Relaxed structures from a DFT study of Zr(NMe2)4 adsorbed on bare Si0.5Ge0.5(100), with buckled dimers (p(2×2))

They can include metastable forms and reference structures, such as a clean host or a free molecule. Learned potentials proposed many of the starting structures, and made any amorphous part.

A slab (C8Ge28H40N4Si28Zr), relaxed in r2SCAN+rVV10 with the first 32 atoms held:
109
Lattice="11.0667 0 0 0 11.0667 0 0 0 34" pbc="T T F"
H 3.598 0.842 5.015
H 9.121 0.841 5.006
H 4.704 1.916 5.021
H 10.257 1.954 5.036
H 0.807 3.582 5.037
H 6.372 3.599 5.017
H 1.93 4.685 5.029
H 7.483 4.721 5.046
H 9.133 6.326 5.044
H 3.584 6.371 5
H 4.724 7.489 5.036
H 10.237 7.505 5.044
H 0.831 9.102 5.049
H 6.342 9.119 5.042
H 1.928 10.234 5.017
H 7.467 10.225 5.018
Ge 2.767 0 5.959
Ge 8.3 0 5.959
Si 0 2.767 5.959
Ge 5.533 2.767 5.959
Ge 2.767 5.533 5.959
Si 8.3 5.533 5.959
Si 0 8.3 5.959
Si 5.533 8.3 5.959
Si 1.383 1.383 7.343
Ge 6.917 1.383 7.343
Si 4.15 4.15 7.343
Ge 9.683 4.15 7.343
Si 1.383 6.917 7.343
Si 6.917 6.917 7.343
Ge 4.15 9.683 7.343
Ge 9.683 9.683 7.343
Si 2.716 2.827 8.67
Si 0.041 5.526 8.7
Ge 5.545 5.517 8.72
Ge 2.765 8.255 8.739
Si 8.251 8.321 8.692
Si 5.548 11.061 8.718
Ge 11.065 0.032 8.763
Ge 8.341 2.72 8.792
Ge 4.113 1.415 9.974
Ge 9.66 6.917 9.987
Si 1.407 9.677 10.042
Si 1.348 4.144 10.13
Si 6.944 4.146 10.066
Si 9.714 1.373 10.245
Ge 4.186 6.9 10.221
Ge 6.909 9.691 10.181
Si 2.771 11.058 11.305
Ge 5.565 2.758 11.413
Si 8.281 5.546 11.353
Ge 11.034 8.342 11.399
Si 0.035 2.763 11.56
Ge 2.729 5.49 11.621
Si 5.546 8.306 11.624
Ge 8.345 11.053 11.699
Si 1.475 1.286 12.758
Si 4.063 9.771 12.768
Ge 9.6 4.179 12.865
Si 7.028 6.894 12.851
Ge 6.904 1.502 13.034
Ge 4.098 4 13.03
Ge 1.412 7.058 13.001
Si 9.712 9.531 13.001
Si 6.212 4.852 13.66
Si 10.362 6.278 13.674
Si 4.917 0.511 13.989
Si 0.576 10.539 13.954
Ge 3.112 2.153 14.335
Ge 2.398 8.902 14.305
Ge 7.884 3.306 14.51
Ge 8.672 7.819 14.457
H 0.262 2.08 15.349
H 5.229 8.963 15.375
H 9.783 1.219 15.523
H 6.775 9.823 15.553
N 0.45 0.002 15.722
N 5.045 11.04 15.752
C 10.814 1.29 15.896
C 5.745 9.751 15.924
H 6.79 1.051 16.32
H 9.77 9.989 16.285
H 5.284 1.972 16.429
H 0.209 9.069 16.392
Zr 2.743 11.051 16.372
C 5.729 0.987 16.585
C 10.831 10.053 16.551
H 10.785 1.561 16.953
H 3.259 3.082 17.007
H 2.22 7.948 16.964
H 5.773 9.478 16.981
H 5.647 0.72 17.643
H 10.912 10.316 17.609
H 1.7 3.38 17.781
H 3.765 7.636 17.759
C 2.833 8.219 17.819
N 3.11 9.648 17.843
N 2.364 1.37 17.858
C 2.633 2.8 17.851
H 2.315 7.915 18.741
H 3.135 3.099 18.783
C 3.863 9.95 19.049
C 1.608 1.05 19.058
H 0.653 1.596 19.08
H 4.814 9.399 19.07
H 4.08 11.015 19.123
H 1.396 11.05 19.12
H 2.158 1.343 19.963
H 3.307 9.651 19.95

A slab (C8Ge28H40N4Si28Zr), relaxed in r2SCAN+rVV10 with the first 32 atoms held:
109
Lattice="11.0667 0 0 0 11.0667 0 0 0 34" pbc="T T F"
H 3.598 0.842 5.015
H 9.121 0.841 5.006
H 4.704 1.916 5.021
H 10.257 1.954 5.036
H 0.807 3.582 5.037
H 6.372 3.599 5.017
H 1.93 4.685 5.029
H 7.483 4.721 5.046
H 9.133 6.326 5.044
H 3.584 6.371 5
H 4.724 7.489 5.036
H 10.237 7.505 5.044
H 0.831 9.102 5.049
H 6.342 9.119 5.042
H 1.928 10.234 5.017
H 7.467 10.225 5.018
Ge 2.767 0 5.959
Ge 8.3 0 5.959
Si 0 2.767 5.959
Ge 5.533 2.767 5.959
Ge 2.767 5.533 5.959
Si 8.3 5.533 5.959
Si 0 8.3 5.959
Si 5.533 8.3 5.959
Si 1.383 1.383 7.343
Ge 6.917 1.383 7.343
Si 4.15 4.15 7.343
Ge 9.683 4.15 7.343
Si 1.383 6.917 7.343
Si 6.917 6.917 7.343
Ge 4.15 9.683 7.343
Ge 9.683 9.683 7.343
Si 2.72 2.823 8.676
Si 0.05 5.524 8.703
Ge 5.537 5.519 8.722
Ge 2.763 8.259 8.746
Si 8.247 8.325 8.684
Si 5.541 11.06 8.713
Ge 0.008 0.029 8.76
Ge 8.345 2.715 8.786
Ge 4.109 1.398 9.988
Si 6.941 4.132 10.047
Ge 9.656 6.925 9.967
Si 1.37 4.149 10.141
Si 1.404 9.683 10.059
Si 9.736 1.374 10.234
Ge 4.168 6.896 10.234
Ge 6.889 9.687 10.171
Si 8.276 5.544 11.301
Ge 5.514 2.786 11.406
Ge 0.008 8.305 11.4
Si 2.767 11.054 11.355
Si 0.05 2.76 11.558
Si 5.536 8.309 11.627
Ge 2.732 5.489 11.663
Ge 8.347 11.049 11.658
Si 1.498 1.344 12.836
Ge 9.619 4.235 12.768
Si 7.011 6.843 12.781
Si 4.05 9.726 12.845
Ge 6.957 1.514 13.023
Ge 4.149 4.003 13.032
Ge 1.373 7.058 13.009
Si 9.67 9.519 12.99
Si 0.673 10.37 13.619
Si 4.835 0.694 13.662
Si 6.132 5.018 13.981
Si 10.46 6.105 13.992
Ge 8.667 7.761 14.314
Ge 7.925 3.356 14.358
Ge 3.13 2.206 14.498
Ge 2.383 8.864 14.459
H 10.793 3.493 15.38
H 5.78 7.627 15.363
H 1.267 4.366 15.545
H 4.243 6.748 15.517
N 5.986 5.551 15.744
N 10.592 5.57 15.753
C 0.239 4.287 15.923
C 5.267 6.832 15.904
H 4.244 4.456 16.29
H 1.258 6.673 16.319
H 5.757 3.548 16.416
Zr 8.286 5.588 16.368
H 10.806 7.57 16.438
C 5.302 4.529 16.568
C 0.198 6.591 16.588
H 7.809 2.489 17.032
H 0.276 4.018 16.981
H 5.22 7.104 16.961
H 8.779 8.704 16.976
H 5.368 4.794 17.627
H 0.125 6.318 17.644
H 9.362 2.218 17.828
N 7.887 6.992 17.828
C 8.159 8.421 17.823
H 7.226 9.003 17.762
C 8.422 2.789 17.878
N 8.673 4.223 17.869
H 7.912 2.497 18.808
H 8.667 8.717 18.753
C 7.114 6.676 19.019
H 6.157 7.219 19.022
H 10.379 4.034 19.106
C 9.415 4.564 19.071
H 6.906 5.609 19.084
H 9.608 5.635 19.124
H 7.648 6.978 19.932
H 8.863 4.271 19.976

The free adsorbate (C8H24N4Zr), relaxed in r2SCAN+rVV10:
37
C8H24N4Zr
Zr -0.006 -0.035 -0.008
C -1.466 0.044 -2.883
N -1.469 -0.1 -1.448
C -2.807 -0.224 -0.906
H -1.924 -0.825 -3.38
H -2.031 0.932 -3.207
H -0.443 0.143 -3.25
H -3.435 0.646 -1.148
H -2.777 -0.306 0.189
H -3.323 -1.119 -1.284
C -0.392 1.427 2.79
N -0.45 1.458 1.348
C -0.962 2.718 0.853
H -1.383 1.58 3.244
H -0.015 0.463 3.14
H 0.269 2.211 3.189
H -1.029 2.708 -0.241
H -0.315 3.563 1.136
H -1.969 2.935 1.241
C -0.648 -3.074 0.858
N 0.122 -1.857 0.933
C 1.265 -1.974 1.815
H -1.494 -2.947 0.18
H -1.043 -3.369 1.842
H -0.044 -3.918 0.488
H 1.846 -1.041 1.825
H 0.969 -2.182 2.854
H 1.951 -2.775 1.499
C 2.4 1.712 -1.051
N 1.772 0.414 -0.946
C 2.605 -0.636 -1.493
H 1.76 2.486 -0.621
H 3.364 1.745 -0.52
H 2.599 1.982 -2.099
H 2.121 -1.611 -1.38
H 2.8 -0.484 -2.565
H 3.583 -0.689 -0.99
